Relaxed point defects in Al8Co3BeO16 (P63mc)

Each is one defect in a periodic cell, named by the atoms that it adds and removes. Nearby atoms may have rearranged, and its site needn't be the most stable one. Unless it was free, the lattice is the bulk crystal's, which may come from another functional.

One O vacancy (Al48Be6Co18O95, net moment 18 μB), relaxed in r2SCAN+U:
167
Lattice="-8.5496 -4.9361 0 8.5496 -4.9361 0 0 0 18.3475" pbc="T T T"
Al -1.435 -7.41 0.007
Al 1.435 -7.41 0.007
Al -5.7 -4.922 0.006
Al 0 -4.924 0.007
Al 5.7 -4.922 0.006
Al -4.287 -2.474 0.006
Al -1.413 -2.476 0.006
Al 1.413 -2.476 0.006
Al 4.287 -2.474 0.006
O -5.7 -3.29 1.003
O 0 -3.291 1.003
O 5.7 -3.29 1.003
O 0 -8.026 1.094
O -4.448 -5.858 1.09
O -1.251 -5.859 1.094
O 1.251 -5.859 1.094
O 4.448 -5.858 1.09
O -2.851 -3.091 1.09
O 2.851 -3.091 1.09
O -1.597 -0.923 1.09
O 1.597 -0.923 1.09
Co -2.85 -4.936 1.757
Co 2.85 -4.936 1.757
Co 0 0 1.757
Al 0 -6.581 2.344
Al -2.85 -1.645 2.338
Al 2.85 -1.645 2.338
Co -2.848 -8.226 2.947
Co 2.848 -8.226 2.947
Co 0 -3.293 2.947
O -4.451 -7.3 3.579
O -1.245 -7.3 3.59
O 1.245 -7.3 3.59
O 4.451 -7.3 3.579
O -5.702 -5.141 3.579
O 0 -5.144 3.59
O 5.702 -5.141 3.579
O -1.604 -2.367 3.579
O 1.604 -2.367 3.579
O 0 -9.87 3.755
O -2.848 -4.937 3.755
O 2.848 -4.937 3.755
Al 0 -8.226 4.701
Al -4.275 -5.758 4.693
Al -1.424 -5.759 4.701
Al 1.424 -5.759 4.701
Al 4.275 -5.758 4.693
Al -2.851 -3.291 4.693
Al 2.851 -3.291 4.693
Al -1.424 -0.824 4.693
Al 1.424 -0.824 4.693
O -1.389 -9.067 5.722
O 1.389 -9.067 5.722
O 0 -6.582 5.738
O -2.847 -6.542 5.722
O 2.847 -6.542 5.722
O -4.245 -4.131 5.712
O -1.458 -4.135 5.722
O 1.458 -4.135 5.722
O 4.245 -4.131 5.712
O -2.85 -1.645 5.704
O 0 -1.61 5.712
O 2.85 -1.645 5.704
Al -5.699 -3.291 6.326
Al 0 -3.289 6.326
Al 5.699 -3.291 6.326
Co 0 -9.868 7.28
Be 0 -6.582 7.338
Co -2.846 -4.938 7.28
Co 2.846 -4.938 7.28
Be -2.85 -1.645 7.293
Be 2.85 -1.645 7.293
O -6.951 -5.852 8.107
O -4.443 -5.863 8.107
O 4.443 -5.863 8.107
O 6.951 -5.852 8.107
O -5.699 -3.291 8.121
O 0 -3.29 8.121
O 5.699 -3.291 8.121
O -2.844 -3.093 8.107
O 2.844 -3.093 8.107
O 0 -8.017 8.178
O -1.243 -5.864 8.178
O 1.243 -5.864 8.178
Al -1.43 -7.407 9.221
Al 1.43 -7.407 9.221
Al -5.687 -4.954 9.188
Al 5.687 -4.954 9.188
Al 0 -4.93 9.221
Al -4.253 -2.47 9.188
Al 4.253 -2.47 9.188
Al -1.434 -2.449 9.188
Al 1.434 -2.449 9.188
O -2.85 -1.646 10.177
O 2.85 -1.646 10.177
O -2.87 -6.788 10.267
O 2.87 -6.788 10.267
O -6.936 -4.028 10.267
O -4.437 -4.02 10.264
O -1.256 -3.993 10.267
O 1.256 -3.993 10.267
O 4.437 -4.02 10.264
O 6.936 -4.028 10.267
O 0 -1.832 10.263
Co 0 -9.857 10.935
Co -2.836 -4.944 10.936
Co 2.836 -4.944 10.936
Al -5.697 -3.292 11.521
Al 0 -3.288 11.521
Al 5.697 -3.292 11.521
Co 0 -6.582 11.778
Co -2.85 -1.645 12.127
Co 2.85 -1.645 12.127
O -4.092 -7.506 12.748
O -1.574 -7.49 12.711
O 1.574 -7.49 12.711
O 4.092 -7.506 12.748
O 0 -4.764 12.711
O -5.703 -4.727 12.748
O 5.703 -4.727 12.748
O -1.246 -2.576 12.748
O 1.246 -2.576 12.748
O -2.855 -4.933 12.917
O 2.855 -4.933 12.917
O 0 -0.006 12.917
Al -1.414 -9.035 13.846
Al 1.414 -9.035 13.846
Al -2.832 -6.58 13.846
Al 2.832 -6.58 13.846
Al -1.418 -4.13 13.846
Al 1.418 -4.13 13.846
Al -4.277 -4.112 13.867
Al 4.277 -4.112 13.867
Al 0 -1.648 13.866
O 0 -8.266 14.879
O -2.838 -8.22 14.866
O 2.838 -8.22 14.866
O -4.242 -5.741 14.876
O -1.459 -5.739 14.878
O 1.459 -5.739 14.878
O 4.242 -5.741 14.876
O -2.849 -3.328 14.876
O 0 -3.305 14.866
O 2.849 -3.328 14.876
O -1.393 -0.804 14.876
O 1.393 -0.804 14.876
Al 0 -6.582 15.475
Al -2.85 -1.645 15.486
Al 2.85 -1.645 15.486
Co -2.85 -4.936 16.431
Co 2.85 -4.936 16.431
Co 0 0 16.431
Be -2.844 -8.224 16.461
Be 2.844 -8.224 16.461
Be 0 -3.297 16.461
O -1.594 -8.95 17.281
O 1.594 -8.95 17.281
O -2.848 -6.778 17.281
O 2.848 -6.778 17.281
O 0 -6.581 17.283
O -4.448 -4.013 17.276
O -1.254 -4.016 17.281
O 1.254 -4.016 17.281
O 4.448 -4.013 17.276
O 0 -1.846 17.276
O -2.85 -1.645 17.286
O 2.85 -1.645 17.286
